Relaxed structures from a DFT study of one NO molecule in hydrogenated amorphous silicon carbonitride (SiCN:H) with 39% H (modelled as Si36N22C28H54)

They can include metastable forms, forms that only their symmetry keeps from distorting, and reference structures, such as a clean host or a free molecule. Many lattices were held, and may come from another functional. Learned potentials proposed many of the starting structures, and made any amorphous part.

A cell of the film with one added NO (28 C, 54 H, 23 N, 1 O and 36 Si atoms, net moment 1 μB), relaxed in r2SCAN+rVV10:
142
Lattice="11.5693 0.2679 -0.4327 0.2692 11.4984 0.0281 -0.4302 0.0328 11.6362" pbc="T T T"
C 7.861 11.094 0.104
H 8.244 3.416 0.248
Si 8.803 1.011 0.302
C 5.371 6.922 0.33
N 4.948 3.015 0.384
N 9.71 5.953 0.366
H 0.383 3.487 0.553
H 0.519 5.385 0.654
H 11.408 8.481 0.714
H 3.55 9.768 0.696
C 0.17 2.443 0.769
Si 3.404 3.704 0.942
C 7.999 2.621 0.97
H 11.004 2.736 1.138
Si 3.667 6.817 1.075
H 6.134 6.851 1.114
C 0.721 8.865 1.121
H 4.771 10.848 1.071
C 5.039 0.283 1.231
Si 1.753 1.536 1.182
Si 0.338 10.696 1.187
C 10.156 0.319 1.544
Si 6.265 3.107 1.547
O 9.38 5.787 1.475
Si 6.967 11.052 1.807
N 1.773 11.447 1.836
H 10.698 1.214 1.881
H 8.577 2.89 1.873
H 6.422 4.539 1.924
C 3.351 5.223 1.958
C 2.891 2.432 2.265
H 4.056 8.94 2.303
H 11.544 6.902 2.45
C 3.459 8.04 2.489
Si 4.3 1.272 2.599
H 4.268 5.072 2.556
Si 1.645 8.457 2.705
N 6.266 9.803 2.845
N 7.776 0.389 2.955
N 5.707 2.238 2.969
H 6.862 9.018 3.114
Si 9.671 11.283 3.218
H 9.617 9.795 3.287
Si 2.105 5.489 3.427
C 0.905 6.907 3.388
Si 2.104 11.34 3.516
H 5.621 6.761 3.664
N 1.449 9.785 3.815
Si 2.072 2.664 3.903
N 1.125 4.116 3.904
C 3.907 11.594 3.932
Si 6.862 1.45 3.99
Si 4.287 7.325 4.039
N 1.025 1.268 4.133
H 7.332 3.626 4.243
Si 5.329 10.387 4.242
H 0.654 7.041 4.451
N 3.328 5.918 4.647
N 7.713 2.773 4.651
H 10.749 5.723 4.675
H 1.159 9.501 4.738
N 10.528 11.728 4.785
Si 11.361 1.585 4.896
N 10.486 3.088 4.911
H 5.436 4.412 4.978
C 5.898 0.388 5.162
Si -0.035 4.219 5.241
H 9.535 8.642 5.248
C 4.734 8.807 5.17
C 3.212 2.778 5.439
Si 4.149 1.07 5.463
Si 4.052 4.536 5.5
H 8.562 5.592 5.547
Si 8.944 3.133 5.788
H 3.855 9.103 5.761
H 5.498 8.469 5.888
H 8.336 9.758 5.923
H 6.5 0.228 6.064
C 9.329 9.319 6.083
H 1.526 10.139 6.228
Si 10.65 10.63 6.224
H 0.79 8.517 6.314
C 8.654 4.879 6.374
N 0.923 4.214 6.689
N 0.724 1.447 6.797
H 1.482 5.06 6.817
C 0.787 9.522 6.761
Si 1.891 2.78 6.873
H 7.716 4.907 6.942
N 3.802 0.291 6.952
H 9.456 5.229 7.034
H 9.293 8.718 6.998
H 4.5 10.864 7.012
N 8.515 2.096 7.171
N 4.055 4.942 7.18
H 7.553 2.436 7.314
H 4.168 5.916 7.444
C 10.623 11.5 7.914
H 5.486 2.903 7.974
H 7.176 10.997 7.958
H 2.882 8.647 8.308
Si 0.321 0.839 8.351
Si 8.8 0.921 8.415
Si 4.306 3.73 8.387
Si 1.661 9.504 8.409
Si 3.285 0.781 8.501
C 2.803 2.617 8.486
H 0.602 6.027 8.749
N 7.745 11.329 8.733
H 11.129 4.991 8.91
C 2.043 11.265 8.895
H 9.266 8.615 9.181
H 5.567 1.115 9.326
H 10.789 6.689 9.338
Si 10.899 10.351 9.439
N 0.176 2.166 9.529
C 0.013 5.686 9.605
H 4.636 4.402 9.659
N 0.613 8.884 9.677
C 4.66 0.704 9.776
H 6.65 9.274 9.857
C 9.398 9.364 9.978
H 5.156 11.143 10.001
Si 1.772 2.694 10.055
H 8.507 2.657 10.081
Si 7.767 10.23 10.115
C 8.985 1.669 10.172
Si 10.785 1.831 10.441
H 3.57 9.461 10.643
Si 1.899 11.266 10.725
H 9.659 8.796 10.877
N 1.992 4.072 11.12
Si 1.044 5.529 11.133
C 0.037 11.287 11.09
Si 1.361 8.519 11.239
C 2.301 1.378 11.259
H 5.105 6.14 11.252
C 2.749 9.727 11.318
H 6.604 11.678 11.265
Si 4.138 1.398 11.437
N 2.002 6.93 11.444
H 5.086 7.904 11.441

A cell of the film with one added NO (28 C, 54 H, 23 N, 1 O and 36 Si atoms, net moment 1 μB), relaxed in r2SCAN+rVV10:
142
Lattice="11.5693 0.2679 -0.4327 0.2692 11.4984 0.0281 -0.4302 0.0328 11.6362" pbc="T T T"
C 7.87 11.098 0.089
Si 8.813 1.014 0.289
H 8.27 3.429 0.255
C 5.375 6.918 0.311
N 4.956 3.01 0.367
H 0.391 3.486 0.545
H 0.506 5.383 0.62
H 11.415 8.482 0.703
H 3.558 9.765 0.679
C 0.18 2.44 0.755
Si 3.41 3.701 0.924
C 8.012 2.625 0.963
H 11.014 2.729 1.125
Si 3.672 6.813 1.055
H 6.137 6.864 1.097
C 0.729 8.865 1.105
H 4.78 10.844 1.056
C 5.047 0.279 1.215
Si 1.762 1.533 1.167
Si 0.346 10.695 1.172
C 10.165 0.318 1.53
Si 6.27 3.103 1.53
O 9.154 6.203 1.599
Si 6.975 11.049 1.791
N 1.782 11.444 1.821
H 10.708 1.211 1.869
H 8.58 2.878 1.878
H 6.42 4.538 1.91
C 3.36 5.219 1.941
C 2.9 2.429 2.249
H 4.066 8.936 2.284
H 11.573 6.885 2.386
H 4.278 5.069 2.538
C 3.468 8.036 2.471
Si 4.308 1.268 2.583
N 8.671 5.89 2.613
Si 1.656 8.455 2.687
N 6.276 9.799 2.828
N 7.784 0.387 2.939
N 5.717 2.235 2.952
H 6.871 9.012 3.095
Si 9.679 11.281 3.203
H 9.625 9.792 3.272
Si 2.116 5.485 3.41
C 0.913 6.899 3.358
Si 2.113 11.336 3.5
H 5.631 6.755 3.643
N 1.459 9.78 3.8
Si 2.082 2.66 3.888
N 1.135 4.113 3.889
C 3.917 11.589 3.917
Si 6.87 1.449 3.975
Si 4.298 7.321 4.02
N 1.035 1.264 4.117
H 7.381 3.623 4.192
Si 5.34 10.383 4.225
H 0.63 7.029 4.413
N 7.724 2.771 4.636
N 3.337 5.915 4.631
H 10.759 5.721 4.661
H 1.177 9.494 4.724
N 10.535 11.726 4.77
Si 11.37 1.582 4.88
N 10.495 3.086 4.894
H 5.446 4.406 4.961
C 5.908 0.386 5.146
Si -0.023 4.215 5.226
H 9.539 8.639 5.235
C 4.747 8.802 5.152
Si 4.158 1.066 5.448
C 3.221 2.774 5.423
Si 4.062 4.533 5.484
H 8.578 5.591 5.535
H 3.869 9.095 5.746
Si 8.953 3.132 5.772
H 5.513 8.462 5.867
H 8.342 9.757 5.908
H 6.509 0.225 6.049
C 9.334 9.318 6.069
H 1.53 10.142 6.214
Si 10.656 10.629 6.21
H 0.797 8.519 6.294
C 8.665 4.878 6.361
N 0.932 4.211 6.674
C 0.793 9.522 6.745
N 0.732 1.444 6.781
H 1.491 5.057 6.804
N 3.809 0.286 6.936
Si 1.9 2.776 6.857
H 7.724 4.905 6.925
H 9.465 5.223 7.026
H 9.298 8.719 6.986
H 4.504 10.858 6.995
N 8.522 2.095 7.155
N 4.064 4.938 7.164
H 7.56 2.436 7.298
H 4.175 5.912 7.429
H 7.185 10.998 7.943
C 10.629 11.499 7.899
H 5.494 2.898 7.956
Si 0.329 0.837 8.335
H 2.888 8.645 8.293
Si 8.807 0.922 8.4
Si 4.315 3.726 8.37
Si 1.666 9.502 8.394
Si 3.293 0.777 8.486
C 2.811 2.613 8.47
H 0.646 6.051 8.729
N 7.753 11.329 8.718
H 11.179 4.99 8.847
C 2.05 11.262 8.879
H 9.273 8.614 9.168
H 5.574 1.11 9.31
H 10.805 6.677 9.291
Si 10.906 10.351 9.424
N 0.184 2.165 9.513
H 4.646 4.396 9.643
C 0.043 5.687 9.567
N 0.618 8.882 9.661
C 4.667 0.699 9.76
H 6.656 9.277 9.845
Si 1.781 2.692 10.04
C 9.404 9.364 9.964
H 5.165 11.138 9.986
H 8.515 2.659 10.067
Si 7.774 10.232 10.101
C 8.993 1.671 10.158
Si 10.794 1.831 10.426
H 3.577 9.459 10.626
Si 1.906 11.263 10.709
H 9.665 8.799 10.865
N 1.998 4.069 11.105
Si 1.044 5.526 11.116
C 0.044 11.286 11.074
C 2.309 1.375 11.244
H 5.115 6.127 11.244
Si 1.368 8.515 11.222
C 2.756 9.724 11.302
H 6.613 11.682 11.25
Si 4.145 1.393 11.421
N 2.006 6.927 11.428
H 5.085 7.894 11.409

A cell of the film with one added NO (28 C, 54 H, 23 N, 1 O and 36 Si atoms, net moment 1 μB), relaxed in r2SCAN+rVV10:
142
Lattice="11.5693 0.2679 -0.4327 0.2692 11.4984 0.0281 -0.4302 0.0328 11.6362" pbc="T T T"
Si 4.554 1.378 -0.165
C 7.847 11.11 0.14
Si 8.79 1.027 0.338
H 8.244 3.443 0.302
N 4.933 3.029 0.418
C 5.347 6.935 0.36
H 0.368 3.5 0.591
H 0.456 5.402 0.62
H 11.389 8.5 0.749
H 3.536 9.782 0.731
C 0.157 2.455 0.803
C 7.989 2.638 1.011
Si 3.386 3.717 0.974
Si 3.646 6.828 1.108
H 6.111 6.896 1.144
H 4.758 10.861 1.104
Si 1.738 1.548 1.216
H 10.992 2.746 1.174
C 0.704 8.88 1.154
Si 0.323 10.71 1.221
C 5.026 0.296 1.265
C 10.142 0.333 1.579
Si 6.249 3.118 1.58
Si 6.953 11.063 1.842
H 10.683 1.228 1.918
H 8.558 2.893 1.924
N 1.758 11.458 1.87
H 6.408 4.554 1.959
C 3.333 5.234 1.992
C 2.876 2.443 2.299
H 4.034 8.952 2.337
H 11.539 6.895 2.434
O 8.492 6.972 2.538
C 3.439 8.05 2.523
Si 4.285 1.284 2.632
H 4.249 5.083 2.591
Si 1.626 8.467 2.737
N 8.596 5.849 2.84
N 6.253 9.813 2.878
N 7.761 0.403 2.989
N 5.693 2.252 3.001
H 6.843 9.02 3.136
H 9.6 9.807 3.32
Si 9.655 11.294 3.253
C 0.88 6.912 3.405
Si 2.087 5.499 3.46
Si 2.09 11.35 3.549
H 5.6 6.768 3.694
N 1.433 9.794 3.849
C 3.624 0.105 3.938
Si 2.057 2.674 3.936
N 1.109 4.125 3.937
Si 6.847 1.466 4.025
Si 4.269 7.336 4.071
N 1.011 1.278 4.166
H 7.359 3.642 4.244
Si 5.317 10.397 4.274
H 0.597 7.04 4.46
N 7.697 2.788 4.689
H 10.731 5.73 4.711
N 3.306 5.931 4.681
H 1.147 9.511 4.774
N 10.513 11.737 4.819
Si 11.346 1.594 4.929
N 10.469 3.096 4.944
H 5.418 4.427 5.008
C 5.884 0.401 5.195
C 4.721 8.817 5.202
Si -0.05 4.225 5.273
H 9.52 8.655 5.275
Si 4.134 1.08 5.497
C 3.197 2.788 5.472
Si 4.034 4.549 5.533
H 8.548 5.603 5.611
Si 8.929 3.142 5.825
H 3.845 9.113 5.797
H 5.488 8.476 5.917
H 8.321 9.764 5.96
H 6.486 0.24 6.098
C 9.316 9.327 6.116
H 0.776 8.528 6.349
H 1.511 10.151 6.263
Si 10.635 10.64 6.259
C 8.648 4.883 6.43
N 0.906 4.221 6.72
N 0.708 1.456 6.83
C 0.773 9.533 6.796
Si 1.876 2.788 6.905
H 1.462 5.068 6.85
N 3.787 0.301 6.986
H 7.715 4.906 7.007
H 9.284 8.721 7.027
H 4.485 10.875 7.046
H 9.457 5.224 7.087
N 8.494 2.097 7.2
N 4.037 4.954 7.213
H 7.528 2.43 7.335
H 4.15 5.928 7.477
C 10.607 11.511 7.949
H 5.47 2.916 8.005
H 7.164 11.004 7.994
H 2.866 8.658 8.345
Si 0.306 0.85 8.385
Si 4.289 3.742 8.419
Si 1.646 9.516 8.445
Si 3.27 0.793 8.535
Si 8.784 0.931 8.45
C 2.787 2.628 8.518
H 11.22 5.019 8.822
H 0.708 6.083 8.754
N 7.73 11.338 8.769
C 2.028 11.277 8.93
H 9.251 8.629 9.215
H 10.833 6.704 9.264
H 5.552 1.128 9.359
Si 10.884 10.364 9.474
N 0.161 2.179 9.562
C 0.074 5.712 9.565
H 4.62 4.413 9.691
N 0.598 8.898 9.713
C 4.645 0.717 9.809
H 6.635 9.286 9.898
C 9.383 9.376 10.013
H 5.143 11.156 10.035
Si 1.757 2.707 10.088
H 8.489 2.669 10.114
C 8.969 1.682 10.207
Si 7.752 10.242 10.153
Si 10.77 1.845 10.475
H 3.555 9.474 10.678
Si 1.884 11.278 10.759
H 9.645 8.809 10.913
Si 1.025 5.543 11.144
C 0.021 11.301 11.124
N 1.976 4.085 11.153
H 6.321 0.194 11.272
C 2.287 1.391 11.293
H 5.091 6.137 11.302
Si 1.345 8.531 11.274
H 5.049 7.905 11.447
C 2.734 9.74 11.354
N 1.982 6.942 11.48

A cell of the film with one added NO (28 C, 54 H, 23 N, 1 O and 36 Si atoms, net moment 1 μB), relaxed in r2SCAN+rVV10:
142
Lattice="11.5693 0.2679 -0.4327 0.2692 11.4984 0.0281 -0.4302 0.0328 11.6362" pbc="T T T"
H 5.507 7.898 -0.157
C 7.862 11.092 0.118
H 8.244 3.433 0.248
Si 8.795 1.02 0.298
N 4.941 3.039 0.385
C 5.364 6.945 0.363
H 0.373 3.499 0.537
H 0.42 5.421 0.482
H 11.392 8.505 0.695
H 3.55 9.796 0.708
C 0.162 2.455 0.757
Si 3.391 3.722 0.937
C 7.993 2.634 0.965
H 10.999 2.749 1.13
Si 3.654 6.83 1.086
H 6.124 6.875 1.149
C 0.708 8.884 1.112
H 4.78 10.87 1.064
C 5.043 0.307 1.229
Si 1.747 1.551 1.175
Si 0.331 10.714 1.183
C 10.149 0.333 1.543
Si 6.258 3.129 1.546
Si 6.966 11.072 1.82
N 1.768 11.461 1.829
H 10.687 1.23 1.881
H 8.571 2.892 1.871
H 6.422 4.56 1.924
C 3.33 5.236 1.964
C 2.883 2.447 2.259
H 4.015 8.964 2.313
H 11.517 6.899 2.388
C 3.419 8.061 2.489
Si 4.295 1.292 2.595
H 4.238 5.076 2.572
Si 1.607 8.47 2.701
N 6.261 9.822 2.853
N 7.773 0.422 2.967
N 5.7 2.263 2.97
H 6.84 9.018 3.103
Si 9.663 11.293 3.22
H 9.588 9.805 3.273
Si 2.066 5.497 3.416
C 0.859 6.911 3.36
Si 2.097 11.351 3.508
H 5.536 6.772 3.631
N 1.429 9.799 3.81
C 3.63 0.112 3.898
Si 2.06 2.674 3.895
N 1.099 4.117 3.888
Si 6.854 1.486 4.001
Si 4.212 7.354 4.043
N 1.021 1.275 4.127
H 7.366 3.68 4.24
Si 5.32 10.406 4.241
N 7.432 6.86 4.34
H 0.574 7.033 4.415
H 10.71 5.703 4.64
N 7.686 2.82 4.686
N 3.272 5.943 4.651
H 1.088 9.54 4.723
N 10.541 11.713 4.78
Si 11.359 1.577 4.889
N 10.465 3.065 4.897
H 5.398 4.458 4.956
C 5.888 0.41 5.163
Si -0.066 4.204 5.222
H 9.624 8.649 5.214
C 4.681 8.833 5.166
C 3.196 2.796 5.433
Si 4.137 1.089 5.459
Si 4.018 4.562 5.497
O 7.356 7.189 5.463
H 3.773 9.145 5.705
Si 8.944 3.086 5.823
H 5.399 8.508 5.933
H 8.392 9.694 5.926
H 6.483 0.241 6.067
H 9.106 5.603 6.089
C 9.4 9.291 6.071
H 1.572 10.141 6.228
Si 10.682 10.626 6.225
H 0.832 8.524 6.317
N 0.89 4.207 6.668
C 8.818 4.731 6.676
N 0.716 1.445 6.794
H 1.427 5.064 6.812
C 0.828 9.531 6.76
N 3.789 0.31 6.947
Si 1.873 2.786 6.864
H 7.792 4.88 7.034
H 9.39 8.658 6.965
H 4.488 10.883 7.007
N 8.458 1.942 7.097
H 7.462 2.196 7.15
N 4.026 4.967 7.175
H 4.144 5.94 7.44
H 9.474 4.692 7.553
H 5.468 2.928 7.95
C 10.634 11.486 7.918
H 7.201 10.909 7.97
H 2.909 8.666 8.329
Si 0.321 0.84 8.352
Si 8.786 0.871 8.412
Si 4.29 3.751 8.375
Si 1.683 9.518 8.416
Si 3.284 0.804 8.5
C 2.789 2.636 8.477
H 0.904 6.168 8.691
N 7.743 11.274 8.75
C 2.05 11.28 8.9
H -0.141 4.781 9.047
H 10.938 6.699 9.076
H 9.269 8.623 9.163
H 5.572 1.144 9.322
C 0.215 5.742 9.428
Si 10.91 10.349 9.441
N 0.168 2.177 9.522
H 4.627 4.417 9.649
N 0.632 8.895 9.68
C 4.664 0.733 9.771
H 6.666 9.229 9.913
C 9.415 9.346 9.981
H 5.162 11.171 9.993
H 8.479 2.641 10.053
Si 1.765 2.708 10.05
Si 7.778 10.197 10.148
C 8.972 1.661 10.157
Si 10.774 1.838 10.431
H 3.576 9.48 10.658
Si 1.9 11.281 10.728
H 9.692 8.751 10.857
N 1.986 4.088 11.114
Si 1.054 5.556 11.065
C 0.034 11.299 11.086
Si 1.368 8.535 11.245
C 2.3 1.396 11.255
H 5.107 6.168 11.281
C 2.752 9.747 11.33
H 6.601 11.656 11.264
Si 4.139 1.422 11.435
N 2.003 6.946 11.452

A cell of the film with one added NO (28 C, 54 H, 23 N, 1 O and 36 Si atoms, net moment 1 μB), relaxed in r2SCAN+rVV10:
142
Lattice="11.2505 -0.0813 -0.3651 -0.0861 11.3931 0.3412 -0.3669 0.3356 11.7494" pbc="T T T"
Si 7.008 0.374 -0.082
H 9.147 2.806 0.105
C 9.449 3.861 0.087
Si 10.949 8.021 0.118
H 3.508 0.787 0.207
H 5.978 1.378 0.302
H 0.142 5.865 0.289
Si 3.992 6.3 0.336
Si 2.51 8.658 0.349
Si 5.41 8.977 0.368
H 9.249 9.585 0.441
N 9.454 8.624 0.687
Si 8.136 7.494 0.926
N 0.978 9.251 0.861
N 2.603 7.081 1.029
H 9.545 4.198 1.12
N -0.032 6.461 1.098
N 3.9 9.405 1.161
H 6.018 5.158 1.275
C 6.595 8.33 1.642
C 5.16 5.684 1.711
H 8.823 11.147 1.701
C 7.744 11.289 1.84
H 9.645 6.202 2.039
Si 1.334 6.676 2.136
H 7.735 0.759 2.172
H 4.58 4.935 2.27
N 8.713 6.552 2.279
Si 0.91 9.533 2.553
Si 5.726 7.081 2.847
H 9.309 9.333 2.792
Si 7.087 9.782 2.762
H -0.083 10.598 2.784
Si 3.928 9.3 2.936
H 10.992 4.57 3.004
N 0.529 7.942 3.111
H 2.002 1.102 3.26
N 2.123 5.664 3.26
H 4.16 2.965 3.372
N 2.388 9.913 3.384
H 5.266 11.343 3.383
H 9.678 1.026 3.543
H 9.377 4.177 3.578
N 4.202 7.655 3.589
C 8.622 9.205 3.648
C 5.42 10.269 3.565
H 1.768 4.794 3.65
C 10.44 4.173 3.857
Si 8.576 7.339 3.852
H 10.734 3.13 3.993
N 6.894 6.967 4.153
C 1.857 0.893 4.325
H 5.295 2.028 4.373
C 4.436 2.712 4.404
Si 3.055 6.597 4.427
C 9.347 0.623 4.506
H 8.29 0.887 4.641
H 0.855 1.258 4.579
H 6.067 4.882 4.579
H 5.451 10.136 4.656
Si 0.312 7.972 4.824
Si 9.52 10.163 4.943
Si 1.792 10.486 4.926
H 6.512 6.926 5.093
C 10.015 6.961 5.114
H 9.907 1.136 5.299
Si 2.987 1.967 5.288
Si 4.975 4.253 5.333
C 0.082 9.806 5.321
Si 10.518 5.18 5.427
N 1.903 7.479 5.392
N 1.91 3.277 5.532
N 3.649 5.401 5.558
H 0.989 2.933 5.793
H 8.282 4.511 6.128
Si 2.317 4.629 6.482
C 9.28 4.459 6.586
H 7.905 9.263 6.562
C 8.986 9.478 6.61
C 2.429 9.993 6.608
N 0.755 5.27 6.712
H 5.024 10.709 6.72
H 6.41 2.943 6.768
H 9.508 3.398 6.774
Si 9.889 7.828 6.841
N 3.544 1.357 6.853
C 5.587 3.642 7.001
Si 2.115 8.093 6.987
H 6.783 6.025 7.067
Si 0.624 9.995 7.14
Si 3.724 11.003 7.399
H 0.679 5.963 7.462
H 8.919 0.57 7.57
H 4.257 7.466 7.635
Si 4.218 2.682 7.842
C 0.424 8.23 7.803
H 6.383 8.373 7.951
C 3.025 4.143 8.134
Si 6.354 4.991 8.067
Si 9.307 10.559 8.096
N 9.021 7.02 8.151
C 3.315 7.43 8.204
Si 9.249 5.276 8.254
H 6.4 11.168 8.443
H 2.142 3.797 8.698
C -0.07 10.682 8.736
H 0.34 0.249 8.81
N 6.039 8.581 8.889
H 6.037 1.765 9.026
H 10.537 4.99 8.962
N 3.808 10.455 9.045
H 7.993 3.421 9.106
C 7.819 4.509 9.125
Si 3.596 5.694 9.067
N 5.333 5.818 9.195
C 4.98 1.856 9.305
Si 0.448 8.969 9.52
C 8.425 9.785 9.543
Si 6.613 10.133 9.485
Si 3.502 8.754 9.555
Si 8.857 7.932 9.668
Si 5.926 7.251 10.016
H 4.948 2.555 10.152
N 10.527 8.14 10.18
Si 4.238 11.616 10.275
H 2.457 1.681 10.418
N 1.97 8.945 10.368
H 8.938 10.267 10.38
H 7.612 1.394 10.761
C 2.984 5.404 10.823
C 2.854 0.803 10.95
Si 7.725 5.081 10.901
H 1.886 5.395 10.869
C 7.632 6.995 10.891
N -0.232 1.757 11.011
H 3.311 4.372 11.024
C 4.515 7.945 10.992
C 5.718 10.718 11.07
O 10.441 0.839 11.218
H 10.062 4.246 11.353
H 1.954 11.476 11.382
H 6.471 4.579 11.524

A cell of the film with one added NO (28 C, 54 H, 23 N, 1 O and 36 Si atoms, net moment 1 μB), relaxed in r2SCAN+rVV10:
142
Lattice="11.2505 -0.0813 -0.3651 -0.0861 11.3931 0.3412 -0.3669 0.3356 11.7494" pbc="T T T"
Si 7.028 0.37 -0.089
H 9.155 2.807 0.105
C 9.454 3.863 0.086
Si 10.946 8.027 0.117
H 3.539 0.789 0.217
H 6.017 1.4 0.272
H 0.141 5.872 0.286
Si 3.989 6.306 0.336
Si 2.51 8.667 0.348
Si 5.411 8.98 0.367
H 9.253 9.594 0.447
N 9.451 8.629 0.685
Si 8.136 7.498 0.925
N 0.975 9.262 0.861
N 2.6 7.089 1.028
H 9.548 4.202 1.118
N -0.033 6.468 1.097
N 3.901 9.41 1.161
H 6.014 5.162 1.27
C 6.594 8.332 1.643
C 5.157 5.687 1.709
H 8.822 11.157 1.722
C 7.741 11.292 1.847
H 9.644 6.204 2.037
Si 1.333 6.681 2.136
H 7.717 0.763 2.175
H 4.578 4.938 2.267
N 8.713 6.555 2.278
Si 0.909 9.538 2.557
Si 5.725 7.082 2.846
H 9.308 9.334 2.79
Si 7.085 9.783 2.764
H -0.083 10.602 2.79
Si 3.928 9.302 2.937
H 10.993 4.571 3.003
N 0.528 7.946 3.11
H 2.003 1.103 3.259
N 2.122 5.668 3.258
H 4.159 2.968 3.37
N 2.389 9.915 3.385
H 5.267 11.344 3.391
H 9.676 1.028 3.543
H 9.377 4.179 3.575
H 1.766 4.797 3.648
N 4.202 7.657 3.588
C 8.622 9.206 3.648
C 5.42 10.268 3.569
C 10.44 4.174 3.856
Si 8.576 7.34 3.851
H 10.733 3.131 3.992
N 6.894 6.968 4.152
C 1.857 0.895 4.324
H 5.295 2.031 4.372
C 4.435 2.714 4.402
Si 3.054 6.599 4.426
C 9.347 0.625 4.506
H 8.289 0.888 4.643
H 0.855 1.26 4.577
H 6.065 4.886 4.576
H 5.449 10.131 4.66
Si 0.312 7.975 4.823
Si 9.52 10.164 4.942
Si 1.793 10.488 4.926
H 6.511 6.928 5.092
C 10.015 6.962 5.112
H 9.908 1.136 5.299
Si 2.987 1.97 5.287
Si 4.974 4.257 5.332
C 0.082 9.808 5.32
Si 10.518 5.181 5.426
N 1.902 7.482 5.392
N 1.91 3.28 5.532
N 3.648 5.404 5.557
H 0.989 2.935 5.793
H 8.28 4.516 6.124
Si 2.316 4.631 6.482
C 9.278 4.46 6.582
H 7.905 9.263 6.561
C 8.986 9.478 6.608
C 2.429 9.996 6.609
N 0.754 5.271 6.712
H 5.024 10.711 6.72
H 6.411 2.948 6.765
H 9.503 3.398 6.768
Si 9.889 7.829 6.84
N 3.544 1.36 6.852
C 5.587 3.647 6.999
Si 2.115 8.096 6.987
H 6.781 6.03 7.07
Si 0.623 9.997 7.14
Si 3.725 11.006 7.399
H 0.678 5.966 7.46
H 8.916 0.57 7.57
H 4.256 7.468 7.636
Si 4.22 2.685 7.84
C 0.424 8.233 7.803
H 6.38 8.37 7.95
C 3.026 4.146 8.134
Si 6.353 4.994 8.067
Si 9.305 10.558 8.095
N 9.023 7.019 8.15
C 3.314 7.433 8.204
Si 9.249 5.275 8.251
H 6.399 11.166 8.439
H 2.143 3.798 8.698
C -0.072 10.685 8.734
H 0.341 0.25 8.809
N 6.034 8.58 8.887
H 6.045 1.767 9.018
H 10.537 4.986 8.959
N 3.81 10.46 9.046
H 7.991 3.423 9.106
C 7.818 4.51 9.124
Si 3.595 5.697 9.068
N 5.331 5.818 9.198
C 4.988 1.859 9.3
Si 0.448 8.973 9.519
C 8.422 9.78 9.537
Si 6.613 10.132 9.48
Si 3.503 8.758 9.554
Si 8.857 7.932 9.666
Si 5.925 7.252 10.017
H 4.96 2.559 10.146
N 10.527 8.144 10.179
Si 4.245 11.621 10.275
H 2.474 1.695 10.439
N 1.97 8.952 10.367
H 8.933 10.262 10.376
H 7.656 1.36 10.754
C 2.981 5.409 10.824
Si 7.728 5.082 10.901
H 1.883 5.397 10.869
C 7.632 6.997 10.891
C 2.873 0.813 10.96
O -0.299 1.581 11.049
H 3.312 4.379 11.027
C 4.514 7.949 10.992
C 5.724 10.72 11.068
N 10.356 0.662 11.236
H 10.066 4.248 11.351
H 1.969 11.492 11.398
H 6.474 4.58 11.525
